Relaxed structures from a DFT study of a Si dangling bond (backed by two Si and one O) near the interface of HfO2/SiO2 on Si(001)

They can include metastable forms and reference structures, such as a clean host or a free molecule. Learned potentials proposed many of the starting structures, and made any amorphous part.

A reaction's end (H4Hf33O130Si122), relaxed in r2SCAN:
289
Lattice="10.8885 0 0 0 10.8885 0 1.0762 -0.3654 37.9438" pbc="T T T"
O 2.851 2.726 0.11
O 8.314 8.11 0.165
Si 4.031 3.849 0.276
Si 9.459 9.264 0.252
Si 1.59 1.73 0.403
Si 2 7.044 0.366
Si 4.096 9.382 0.407
Si 7.197 6.969 0.482
Si 7.507 1.794 0.558
Si 9.176 3.575 0.592
Si 0.236 8.142 1.533
Si 2.819 0.047 1.603
Si 5.669 2.773 1.643
Si 8.478 0.014 1.703
Si 3.024 5.457 1.709
Si 5.627 8.191 1.73
Si 0.098 2.76 1.839
Si 8.301 5.382 1.784
Si 4.263 1.373 2.968
Si 9.775 6.79 2.988
Si 1.522 9.527 2.991
Si 7.026 9.569 3.038
Si 6.921 4.1 3.15
Si 1.554 4.153 3.061
Si 4.337 6.8 3.12
Si 9.778 1.292 3.184
Si 5.62 0.022 4.377
Si 2.921 2.733 4.371
Si 8.343 2.703 4.435
Si 0.204 5.484 4.43
Si 2.904 8.184 4.381
Si 8.395 8.162 4.363
Si 5.638 5.463 4.528
Si 0.248 10.833 4.488
Si 1.598 1.369 5.787
Si 6.971 1.36 5.777
Si 4.242 4.078 5.798
Si 9.725 4.089 5.774
Si 1.554 6.839 5.776
Si 7.049 6.833 5.803
Si 4.276 9.539 5.762
Si 9.724 9.495 5.792
Si 8.35 -0.007 7.113
Si 0.205 2.726 7.134
Si 5.627 2.727 7.138
Si 2.893 5.465 7.131
Si 5.651 8.186 7.139
Si 2.941 0.013 7.162
Si 8.383 5.448 7.167
Si 11.082 8.153 7.162
Si 4.303 1.379 8.527
Si 9.705 1.358 8.476
Si 1.552 4.111 8.502
Si 6.987 4.081 8.502
Si 4.276 6.802 8.486
Si 9.733 6.807 8.547
Si 1.556 9.522 8.5
Si 7.015 9.544 8.509
Si 11.043 -0.025 9.831
Si 5.681 0.026 9.876
Si 8.342 2.708 9.856
Si 2.945 2.777 9.852
Si 5.623 5.441 9.862
Si 11.088 5.441 9.898
Si 2.934 8.168 9.857
Si 8.352 8.177 9.891
Si 1.542 1.374 11.086
Si 9.674 4.082 11.21
Si 1.577 6.814 11.237
Si 6.964 6.807 11.223
Si 4.332 9.531 11.197
Si 7.016 1.365 11.294
Si 4.302 4.103 11.296
Si 9.696 9.539 11.283
Si 2.945 0.072 12.412
Si 11.078 2.68 12.455
Si 2.932 5.486 12.637
Si 8.329 5.472 12.576
Si 5.659 8.182 12.629
Si 11.08 8.155 12.591
Si 8.322 -0.022 12.71
Si 5.673 2.73 12.68
Si 1.446 4.1 13.794
Si 1.64 9.59 13.762
Si 4.255 1.309 13.935
Si 9.773 1.365 13.937
Si 9.784 6.727 13.937
Si 7.023 4.128 14.047
Si 4.239 6.909 14.048
Si 6.986 9.485 14.15
Si 2.595 2.529 15.06
Si 0.537 0.203 15.153
Si 8.772 3.032 15.228
Si 3.261 8.754 15.225
Si 11.056 5.319 15.331
Si 5.86 5.787 15.312
Si 5.071 10.394 15.253
Si 8.265 7.823 15.378
O 1.572 1.37 15.649
O 9.85 4.134 15.774
O 7.074 6.78 15.796
O 3.095 3.286 16.423
O 8.199 2.21 16.543
O 11.166 10.257 16.595
H 5.342 -0.066 16.658
O 5.101 5.459 16.73
O 2.453 8.643 16.736
O 8.975 8.103 16.901
Si 1.32 9.463 17.521
O 6.523 3.646 17.899
Si 7.868 2.758 18.018
Si 2.629 3.379 17.957
O 1.098 3.948 18.118
Si 5.322 4.702 18.122
O 10.078 5.93 18.06
Si 9.66 7.46 18.186
O 11.144 8.392 18.457
O 2.72 1.902 18.611
O 9.243 3.475 18.564
O 3.852 4.218 18.649
Si 10.54 4.473 18.665
O 1.945 10.274 18.76
O 7.383 1.574 18.994
O 5.931 5.638 19.308
H 11.229 8.59 19.426
Si 2.094 0.798 19.577
O 8.892 7.724 19.605
O 0.596 1.306 19.95
O 6.658 10.102 19.979
Si 7.52 0.583 20.24
O 10.77 4.757 20.237
O 9.126 0.299 20.35
Si 6.41 5.244 20.802
O 2.953 0.572 20.916
Si 10.356 1.055 21.051
O 7.859 4.596 21.073
Si 9.21 8.015 21.189
Hf 6.036 8.848 21.338
O 10.509 8.896 21.289
O 5.332 4.198 21.456
O 6.439 6.724 21.509
O 7.119 1.201 21.671
O 3.289 5.768 21.652
Hf 9.739 4.483 21.825
O 10.025 2.435 21.904
O 4.179 8.255 21.867
O 9.359 6.634 22.082
O 1.593 7.704 22.097
O 7.937 8.66 22.053
O 2.902 3.147 22.18
Si 3.928 4.383 22.2
O 10.892 0.223 22.339
Si 3.055 7.197 22.352
O 5.375 10.324 22.586
Hf 3.185 1.048 22.822
Hf 0.7 9.224 23.05
O 11.311 4.835 23.137
Hf 7.611 6.662 23.336
O 2.549 9.956 23.283
Hf 6.596 0.869 23.558
O 4.938 1.999 23.605
O 1.563 1.809 23.665
O 6.492 5.043 23.814
O 3.853 4.631 23.852
O 8.877 4.891 23.942
Hf 10.426 1.531 23.972
O 8.413 2.007 24.014
O 3.367 7.231 24.027
O 5.902 7.65 24.025
Hf 4.445 9.211 24.124
Hf 1.854 3.829 24.155
O 11.481 7.838 24.599
Hf 10.445 6.048 24.729
O 10.648 10.595 24.735
O 8.749 7.477 24.789
O 6.226 10.163 24.895
O 3.719 0.353 25.02
Hf 7.514 3.631 25.011
Hf 5.058 5.95 24.979
O 11.018 3.079 25.244
O 1.398 5.493 25.451
O 6.6 1.686 25.565
Hf 4.564 2.219 25.736
O 2.725 3.004 25.868
O 5.599 4.032 25.913
Hf 2.165 7.329 25.992
O 3.725 8.787 26.017
O 6.715 6.282 26.315
O 3.771 6.046 26.493
O 8.602 9.782 26.525
O 9.812 6.012 26.603
Hf 6.815 -0.238 26.77
O 1.461 0.782 26.833
Hf 8.307 7.601 26.789
O 1.283 9.12 26.848
Hf 10.523 10.424 26.784
O 8.01 3.773 26.898
Hf 3.02 10.481 26.894
O 9.928 1.462 27.015
Hf 0.945 2.72 27.151
O 4.701 0.873 27.334
O 6.497 8.816 27.552
Hf 6.521 4.923 27.89
O 9.977 7.961 28.017
O 1.953 6.912 28.052
O 7.277 1.138 28.196
O 10.401 3.921 28.189
O 2.26 3.791 28.295
Hf 8.887 2.502 28.374
O 4.921 3.655 28.42
Hf 3.381 5.48 28.479
O 8.034 6.184 28.539
Hf 9.966 5.861 28.749
O 5.231 6.385 28.837
O 2.777 9.733 28.847
O 10.633 10.344 28.864
Hf 0.843 8.52 28.97
Hf 5.609 1.883 29.211
O 0.931 1.877 29.327
O 7.311 3.482 29.395
Hf 5.764 8.331 29.386
O 5.414 10.492 29.652
O 3.732 1.515 29.878
O 11.084 6.942 30.098
Hf 2.361 2.979 30.19
O 9.292 1.892 30.262
O 2.907 5.117 30.36
O 7.379 8.205 30.359
Hf 3.606 10.37 30.512
Hf 10.908 0.498 30.579
O 9.547 4.679 30.723
O 4.397 8.477 30.872
O 0.933 9.369 30.874
O 5.855 2.514 31.228
Hf 7.938 3.257 31.394
O 1.948 0.869 31.587
O 1.058 3.696 31.64
Si 10.582 4.514 31.947
Si 7.715 8.406 31.929
O 3.508 3.39 32.051
O 7.071 4.937 32.06
Hf 11.171 7.878 32.139
O 2.399 7.22 32.246
O 9.178 7.844 32.178
O 9.884 0.096 32.26
O 7.468 9.954 32.296
Si 4.834 2.607 32.506
Hf 2.521 5.193 32.455
O 7.811 1.708 32.604
O 11.241 5.824 32.609
O 6.502 7.595 32.745
O 3.208 9.845 32.682
Si 8.411 0.249 32.911
O 4.26 1.12 32.86
O 4.722 5.951 32.927
Si 2.745 0.484 32.981
O 9.753 3.603 33.043
Hf 4.055 7.961 32.959
Si 6.373 5.942 33.083
O 5.439 3.321 33.837
O 11.186 8.729 33.921
O 1.918 0.784 34.296
O 2.439 5.205 34.408
O 8.26 0.071 34.53
O 7.179 5.836 34.494
Si 9.975 3.444 34.714
O 3.409 7.619 34.803
O 11.502 2.888 35.042
O 8.776 2.515 35.227
O 9.247 7.47 35.219
O 3.48 2.54 35.302
O 9.631 4.92 35.259
Si 1.948 1.96 35.43
Si 5.107 2.798 35.37
Si 2.434 6.455 35.437
Si 10.742 8.143 35.355
Si 7.805 1.245 35.549
O 6.192 1.568 35.499
Si 8.477 6.063 35.465
O 11.812 6.981 35.702
O 5.434 3.803 36.609
O 10.799 9.222 36.594
O 1.853 1.27 36.889
O 2.856 5.888 36.896
O 8.155 0.788 37.044
O 7.855 5.993 36.959
H 5.82 9.589 37.138
H 10.728 3.623 37.199
O 4.091 7.882 37.864

A reaction's end (H4Hf33O130Si122), relaxed in r2SCAN:
289
Lattice="10.8885 0 0 0 10.8885 0 1.0762 -0.3654 37.9438" pbc="T T T"
O 2.86 2.732 0.124
O 8.323 8.114 0.178
Si 9.467 9.27 0.247
Si 4.04 3.857 0.272
Si 1.597 1.736 0.403
Si 2.009 7.05 0.36
Si 4.107 9.389 0.4
Si 7.205 6.973 0.48
Si 7.517 1.8 0.552
Si 9.187 3.581 0.587
Si 0.248 8.149 1.527
Si 2.831 0.053 1.597
Si 5.68 2.782 1.638
Si 8.49 0.022 1.698
Si 3.035 5.465 1.704
Si 5.638 8.198 1.726
Si 0.107 2.768 1.838
Si 8.313 5.387 1.78
Si 4.276 1.379 2.961
Si 9.789 6.796 2.981
Si 1.535 9.533 2.984
Si 7.039 9.576 3.031
Si 6.933 4.105 3.144
Si 1.567 4.161 3.055
Si 4.348 6.807 3.114
Si 9.789 1.297 3.179
Si 5.634 0.029 4.369
Si 2.933 2.741 4.361
Si 8.354 2.707 4.428
Si 0.219 5.492 4.425
Si 2.917 8.191 4.373
Si 8.409 8.169 4.354
Si 5.651 5.469 4.52
Si 0.262 10.839 4.479
Si 1.611 1.376 5.776
Si 6.984 1.364 5.77
Si 4.255 4.084 5.788
Si 9.741 4.092 5.762
Si 1.571 6.848 5.77
Si 7.064 6.839 5.791
Si 4.29 9.544 5.751
Si 9.739 9.5 5.782
Si 2.955 0.02 7.146
Si 8.366 -0.003 7.102
Si 0.221 2.731 7.126
Si 5.638 2.732 7.126
Si 2.913 5.473 7.122
Si 8.4 5.45 7.148
Si 5.666 8.192 7.127
Si 0.209 8.162 7.152
Si 4.314 1.382 8.514
Si 9.721 1.359 8.468
Si 1.57 4.118 8.489
Si 7.004 4.085 8.483
Si 4.295 6.81 8.481
Si 9.75 6.807 8.527
Si 1.573 9.534 8.488
Si 7.033 9.547 8.496
Si 11.062 -0.019 9.827
Si 8.349 2.708 9.839
Si 2.961 2.784 9.839
Si 5.653 5.447 9.847
Si 2.951 8.183 9.845
Si 5.693 0.026 9.857
Si 11.106 5.449 9.881
Si 8.371 8.172 9.87
Si 1.558 1.388 11.081
Si 9.687 4.084 11.182
Si 1.592 6.83 11.219
Si 6.986 6.815 11.215
Si 4.354 9.537 11.188
Si 7.026 1.36 11.276
Si 4.334 4.106 11.271
Si 9.716 9.522 11.262
Si 2.969 0.087 12.397
Si 11.068 2.683 12.442
Si 2.976 5.513 12.592
Si 8.361 5.474 12.557
Si 5.679 8.183 12.624
Si 11.107 8.163 12.598
Si 8.317 -0.059 12.668
Si 5.688 2.724 12.67
Si 1.487 4.119 13.72
Si 1.676 9.611 13.752
Si 4.264 1.317 13.938
Si 9.778 1.296 13.888
Si 7.033 4.154 14.022
Si 9.769 6.746 13.952
Si 4.252 6.921 14.041
Si 7.007 9.474 14.147
Si 2.599 2.563 15.036
Si 0.558 0.196 15.159
Si 8.691 2.905 15.15
Si 3.286 8.776 15.229
Si 5.101 10.404 15.24
Si 11.268 5.498 15.255
Si 5.853 5.785 15.315
Si 8.268 7.832 15.442
O 1.49 1.475 15.593
O 9.987 3.939 15.73
O 7.065 6.775 15.777
H 10.589 3.386 16.258
O 3.052 3.332 16.401
O 8.172 2.179 16.521
H 5.383 -0.052 16.64
O 11.22 10.276 16.574
O 5.105 5.422 16.718
O 2.51 8.676 16.703
O 8.927 8.105 16.937
Si 1.295 9.374 17.544
Si 2.578 3.389 17.943
O 6.455 3.555 17.878
Si 7.84 2.73 18.013
O 1.02 3.943 18.047
O 10.023 5.926 18.021
Si 5.294 4.66 18.119
Si 9.792 7.526 18.189
O 11.229 8.266 18.236
O 9.214 3.491 18.485
O 2.671 1.911 18.569
O 3.801 4.232 18.63
Si 10.49 4.516 18.677
O 1.968 10.272 18.712
O 7.441 1.524 18.983
O 5.936 5.573 19.294
Si 2.067 0.776 19.532
O 9.002 7.771 19.619
O 0.565 1.298 19.897
O 6.662 10.09 19.987
O 10.741 4.737 20.24
Si 7.53 0.561 20.265
O 9.127 0.273 20.44
Si 6.383 5.195 20.807
O 2.935 0.606 20.88
Si 10.388 1.047 21.061
O 7.829 4.536 21.071
Si 9.192 8.007 21.216
Hf 5.993 8.814 21.313
O 5.281 4.164 21.442
O 6.381 6.671 21.506
O 10.362 8.965 21.591
O 7.077 1.226 21.656
O 3.253 5.77 21.665
Hf 9.709 4.475 21.845
O 10.025 2.43 21.907
O 4.143 8.245 21.881
O 9.312 6.592 22.065
O 7.853 8.584 22.05
O 2.846 3.157 22.176
Si 3.886 4.378 22.198
O 1.545 7.706 22.153
O 11.042 0.293 22.34
Si 3.01 7.197 22.371
O 5.39 10.291 22.579
Hf 3.145 1.049 22.795
O 11.29 4.829 23.15
Hf 0.689 9.244 23.127
Hf 7.58 6.655 23.33
O 2.581 9.968 23.289
Hf 6.575 0.862 23.542
O 4.901 1.973 23.588
O 1.585 1.825 23.739
O 6.47 5.025 23.818
O 3.838 4.616 23.854
O 8.859 4.878 23.945
Hf 10.432 1.549 23.965
O 8.406 1.996 24.011
O 3.345 7.221 24.046
O 5.878 7.632 24.036
Hf 4.434 9.208 24.127
Hf 1.843 3.84 24.177
Hf 10.428 6.044 24.739
O 11.46 7.838 24.662
O 10.631 10.61 24.735
O 8.729 7.463 24.787
O 6.216 10.159 24.895
Hf 7.499 3.62 25.013
Hf 5.039 5.938 24.984
O 3.713 0.349 25.057
O 10.995 3.087 25.261
O 6.578 1.684 25.55
O 1.378 5.492 25.471
Hf 4.539 2.211 25.726
O 2.714 3.021 25.901
O 5.585 4.024 25.927
Hf 2.155 7.328 26.011
O 3.714 8.784 26.03
O 6.698 6.283 26.322
O 3.759 6.035 26.507
O 8.598 9.779 26.523
O 9.784 6.002 26.61
Hf 6.814 -0.236 26.761
O 1.451 0.785 26.847
Hf 8.294 7.597 26.784
Hf 10.517 10.429 26.791
O 7.993 3.768 26.905
O 1.278 9.129 26.868
Hf 3.016 10.484 26.905
O 9.919 1.462 27.031
Hf 0.934 2.724 27.159
O 4.688 0.896 27.352
O 6.491 8.823 27.557
Hf 6.506 4.925 27.891
O 9.97 7.954 28.018
O 1.944 6.914 28.07
O 7.263 1.141 28.192
O 10.385 3.922 28.202
O 2.237 3.799 28.318
Hf 8.872 2.503 28.377
O 4.902 3.673 28.447
Hf 3.375 5.479 28.492
O 8.018 6.183 28.548
Hf 9.95 5.862 28.752
O 5.221 6.395 28.847
O 2.767 9.73 28.865
O 10.615 10.342 28.872
Hf 0.831 8.52 28.976
Hf 5.594 1.887 29.204
O 0.92 1.875 29.343
O 7.295 3.479 29.401
Hf 5.76 8.336 29.388
O 5.406 10.494 29.658
O 3.723 1.516 29.893
O 11.066 6.944 30.11
Hf 2.351 2.978 30.2
O 9.274 1.89 30.271
O 2.903 5.119 30.378
O 7.375 8.21 30.366
Hf 3.602 10.372 30.52
Hf 10.895 0.498 30.584
O 9.532 4.675 30.736
O 4.398 8.479 30.886
O 0.916 9.37 30.883
O 5.845 2.511 31.234
Hf 7.923 3.253 31.393
O 1.938 0.867 31.6
O 1.049 3.697 31.65
Si 7.705 8.41 31.935
Si 10.571 4.513 31.955
O 3.496 3.387 32.068
O 7.065 4.936 32.069
Hf 11.159 7.876 32.137
O 9.167 7.849 32.196
O 9.875 0.099 32.272
O 2.389 7.219 32.254
O 7.456 9.958 32.306
Si 4.825 2.604 32.51
Hf 2.509 5.192 32.458
O 7.801 1.713 32.622
O 11.23 5.823 32.619
O 3.2 9.844 32.694
O 6.495 7.597 32.753
Si 8.401 0.253 32.917
O 4.253 1.12 32.876
O 4.717 5.95 32.939
Si 2.738 0.481 32.989
Hf 4.049 7.96 32.956
O 9.75 3.6 33.057
Si 6.367 5.944 33.088
O 5.436 3.319 33.842
O 11.188 8.727 33.925
O 1.916 0.783 34.309
O 2.43 5.205 34.418
O 8.255 0.071 34.539
O 7.178 5.839 34.501
Si 9.973 3.444 34.72
O 3.406 7.623 34.811
O 11.499 2.888 35.058
O 8.777 2.516 35.246
O 9.248 7.472 35.232
O 3.478 2.544 35.318
O 9.63 4.919 35.272
Si 1.947 1.962 35.435
Si 5.106 2.8 35.37
Si 2.433 6.458 35.437
Si 10.745 8.143 35.356
O 6.189 1.571 35.515
Si 8.477 6.065 35.465
Si 7.803 1.246 35.552
O 11.813 6.985 35.722
O 5.435 3.809 36.609
O 10.8 9.229 36.594
O 1.856 1.274 36.899
O 2.861 5.89 36.899
O 7.857 5.997 36.965
O 8.153 0.785 37.05
H 5.832 9.596 37.133
H 10.749 3.638 37.201
O 4.102 7.887 37.866

A reaction's end (H4Hf33O130Si122), relaxed in r2SCAN:
289
Lattice="10.8885 0 0 0 10.8885 0 1.0762 -0.3654 37.9438" pbc="T T T"
O 2.86 2.733 0.128
O 8.322 8.116 0.182
Si 9.467 9.271 0.247
Si 4.04 3.858 0.272
Si 1.597 1.737 0.404
Si 2.01 7.051 0.36
Si 4.108 9.391 0.402
Si 7.205 6.974 0.481
Si 7.517 1.801 0.552
Si 9.188 3.582 0.589
Si 0.248 8.15 1.527
Si 2.831 0.055 1.599
Si 5.681 2.784 1.638
Si 8.491 0.023 1.699
Si 3.035 5.467 1.706
Si 5.638 8.199 1.728
Si 0.107 2.769 1.841
Si 8.314 5.388 1.782
Si 4.277 1.381 2.962
Si 9.79 6.798 2.984
Si 1.535 9.534 2.985
Si 7.04 9.577 3.032
Si 6.933 4.106 3.145
Si 1.567 4.162 3.058
Si 4.348 6.808 3.115
Si 9.789 1.298 3.181
Si 5.635 0.03 4.371
Si 2.934 2.742 4.364
Si 8.354 2.709 4.429
Si 0.22 5.494 4.428
Si 2.917 8.192 4.374
Si 8.409 8.17 4.356
Si 5.65 5.47 4.522
Si 0.262 10.84 4.481
Si 1.612 1.375 5.777
Si 6.986 1.366 5.772
Si 4.256 4.084 5.791
Si 9.739 4.094 5.764
Si 1.573 6.849 5.772
Si 7.063 6.84 5.793
Si 4.29 9.546 5.753
Si 9.739 9.501 5.785
Si 8.366 -0.001 7.105
Si 0.219 2.731 7.123
Si 5.641 2.733 7.13
Si 2.914 5.474 7.126
Si 5.666 8.194 7.129
Si 2.956 0.021 7.151
Si 8.397 5.453 7.154
Si 0.21 8.162 7.155
Si 4.319 1.382 8.517
Si 9.721 1.363 8.47
Si 1.566 4.118 8.485
Si 7.003 4.086 8.491
Si 4.299 6.812 8.486
Si 9.748 6.81 8.531
Si 1.574 9.532 8.492
Si 7.032 9.549 8.498
Si 11.06 -0.018 9.825
Si 8.351 2.71 9.847
Si 2.959 2.787 9.832
Si 5.697 0.027 9.864
Si 5.652 5.448 9.858
Si 11.101 5.445 9.88
Si 2.954 8.182 9.852
Si 8.371 8.179 9.874
Si 1.566 1.383 11.072
Si 9.686 4.087 11.194
Si 1.588 6.823 11.216
Si 6.993 6.818 11.223
Si 4.356 9.539 11.196
Si 7.03 1.361 11.285
Si 4.321 4.107 11.271
Si 9.71 9.539 11.265
Si 2.97 0.088 12.403
Si 11.064 2.658 12.432
Si 2.968 5.517 12.605
Si 8.342 5.462 12.578
Si 5.683 8.185 12.632
Si 11.113 8.175 12.58
Si 8.332 -0.037 12.697
Si 5.681 2.731 12.659
Si 1.532 4.043 13.712
Si 1.671 9.61 13.75
Si 4.282 1.314 13.935
Si 9.789 1.327 13.929
Si 9.736 6.817 13.937
Si 7.016 4.122 14.034
Si 4.255 6.921 14.049
Si 7.004 9.485 14.159
Si 2.626 2.52 15.07
Si 10.942 5.183 15.078
Si 0.56 0.186 15.17
Si 8.732 2.967 15.194
Si 3.28 8.775 15.228
Si 5.096 10.402 15.246
Si 5.85 5.769 15.315
Si 8.243 7.848 15.465
O 1.57 1.393 15.617
O 9.849 4.084 15.685
O 7.06 6.768 15.771
H 0.846 5.81 16.16
O 3.054 3.34 16.407
O 8.183 2.186 16.522
H 5.371 -0.053 16.647
O 11.199 10.25 16.571
O 5.104 5.419 16.723
O 2.49 8.653 16.695
O 8.911 8.105 16.953
Si 1.284 9.364 17.543
O 6.476 3.563 17.878
Si 7.856 2.725 18.013
Si 2.589 3.388 17.956
O 10.028 5.919 17.986
O 1.065 3.983 18.081
Si 5.31 4.656 18.123
Si 9.785 7.51 18.196
O 11.224 8.249 18.232
O 9.221 3.479 18.508
O 2.679 1.902 18.563
O 3.825 4.215 18.639
Si 10.498 4.503 18.647
O 1.963 10.265 18.703
O 7.434 1.52 18.978
O 5.945 5.579 19.295
Si 2.069 0.771 19.526
O 9.002 7.746 19.628
O 0.569 1.295 19.891
O 6.665 10.083 19.985
O 10.722 4.76 20.218
Si 7.531 0.557 20.258
O 9.129 0.273 20.432
Si 6.384 5.197 20.809
O 2.934 0.596 20.875
Si 10.389 1.047 21.053
O 7.828 4.541 21.083
Si 9.196 8.001 21.222
Hf 5.996 8.812 21.316
O 5.282 4.165 21.44
O 6.38 6.672 21.509
O 10.365 8.965 21.581
O 7.08 1.218 21.654
O 3.252 5.769 21.663
Hf 9.717 4.478 21.827
O 10.029 2.431 21.899
O 4.143 8.243 21.88
O 9.321 6.592 22.078
O 7.856 8.582 22.052
O 2.847 3.154 22.17
Si 3.886 4.376 22.194
O 1.546 7.706 22.15
O 11.04 0.292 22.335
Si 3.01 7.196 22.369
O 5.388 10.29 22.578
Hf 3.146 1.046 22.789
O 11.29 4.826 23.145
Hf 0.689 9.245 23.122
Hf 7.58 6.648 23.331
O 2.58 9.966 23.287
Hf 6.575 0.86 23.539
O 4.9 1.97 23.584
O 1.587 1.823 23.734
O 6.467 5.02 23.819
O 3.837 4.612 23.851
O 8.857 4.876 23.949
Hf 10.431 1.55 23.957
O 8.406 1.994 24.007
O 3.343 7.219 24.045
O 5.877 7.628 24.037
Hf 4.434 9.206 24.126
Hf 1.842 3.838 24.174
Hf 10.426 6.043 24.733
O 11.458 7.839 24.658
O 10.631 10.612 24.731
O 8.726 7.463 24.787
O 6.217 10.157 24.893
Hf 7.5 3.618 25.011
Hf 5.037 5.935 24.983
O 3.713 0.346 25.055
O 10.995 3.083 25.257
O 6.578 1.682 25.547
O 1.376 5.49 25.466
Hf 4.539 2.21 25.721
O 2.713 3.02 25.899
O 5.584 4.022 25.929
Hf 2.152 7.327 26.008
O 3.712 8.782 26.029
O 6.695 6.282 26.322
O 3.756 6.033 26.506
O 8.599 9.779 26.521
O 9.785 6.004 26.607
Hf 6.815 -0.236 26.758
O 1.451 0.784 26.846
Hf 8.294 7.596 26.782
Hf 10.517 10.43 26.787
O 7.992 3.767 26.904
O 1.276 9.129 26.866
Hf 3.016 10.483 26.902
O 9.919 1.462 27.031
Hf 0.934 2.724 27.156
O 4.686 0.898 27.351
O 6.491 8.825 27.556
Hf 6.505 4.924 27.89
O 9.969 7.953 28.018
O 1.94 6.912 28.068
O 7.261 1.141 28.191
O 10.385 3.922 28.2
O 2.235 3.799 28.317
Hf 8.871 2.504 28.376
O 4.9 3.676 28.451
Hf 3.374 5.479 28.491
O 8.018 6.181 28.547
Hf 9.95 5.863 28.749
O 5.219 6.397 28.845
O 2.767 9.729 28.863
O 10.615 10.342 28.87
Hf 0.829 8.52 28.974
Hf 5.592 1.887 29.202
O 0.919 1.875 29.344
O 7.293 3.478 29.401
Hf 5.759 8.337 29.386
O 5.403 10.494 29.658
O 3.721 1.515 29.894
O 11.064 6.945 30.11
Hf 2.35 2.978 30.198
O 9.273 1.888 30.27
O 2.9 5.121 30.377
O 7.374 8.211 30.366
Hf 3.599 10.371 30.518
Hf 10.893 0.498 30.581
O 9.531 4.673 30.737
O 4.398 8.479 30.886
O 0.916 9.37 30.881
O 5.845 2.509 31.235
Hf 7.922 3.253 31.392
O 1.937 0.866 31.602
O 1.049 3.696 31.651
Si 7.705 8.411 31.935
Si 10.57 4.512 31.955
O 3.497 3.388 32.067
O 7.066 4.935 32.072
Hf 11.159 7.875 32.135
O 9.166 7.85 32.196
O 9.875 0.099 32.272
O 2.388 7.219 32.254
O 7.455 9.959 32.307
Si 4.825 2.604 32.509
Hf 2.508 5.192 32.456
O 7.802 1.714 32.624
O 11.229 5.823 32.619
O 3.2 9.844 32.695
O 6.495 7.597 32.754
Si 8.402 0.253 32.917
O 4.251 1.121 32.879
O 4.717 5.951 32.94
Si 2.737 0.481 32.989
Hf 4.049 7.96 32.954
O 9.752 3.6 33.059
Si 6.368 5.944 33.089
O 5.435 3.319 33.842
O 11.189 8.725 33.925
O 1.916 0.783 34.311
O 2.429 5.205 34.418
O 8.255 0.071 34.54
O 7.177 5.84 34.502
Si 9.973 3.445 34.721
O 3.406 7.624 34.812
O 11.499 2.889 35.062
O 8.778 2.517 35.249
O 9.249 7.472 35.235
O 3.478 2.544 35.322
O 9.63 4.919 35.275
Si 1.947 1.962 35.436
Si 5.106 2.801 35.37
Si 2.433 6.459 35.436
Si 10.746 8.143 35.355
O 6.19 1.572 35.517
Si 8.476 6.065 35.466
Si 7.803 1.247 35.552
O 11.814 6.986 35.725
O 5.435 3.81 36.611
O 10.8 9.229 36.594
O 1.856 1.274 36.901
O 2.863 5.891 36.899
O 7.857 5.998 36.967
O 8.153 0.786 37.051
H 5.834 9.598 37.136
H 10.751 3.641 37.205
O 4.103 7.889 37.869
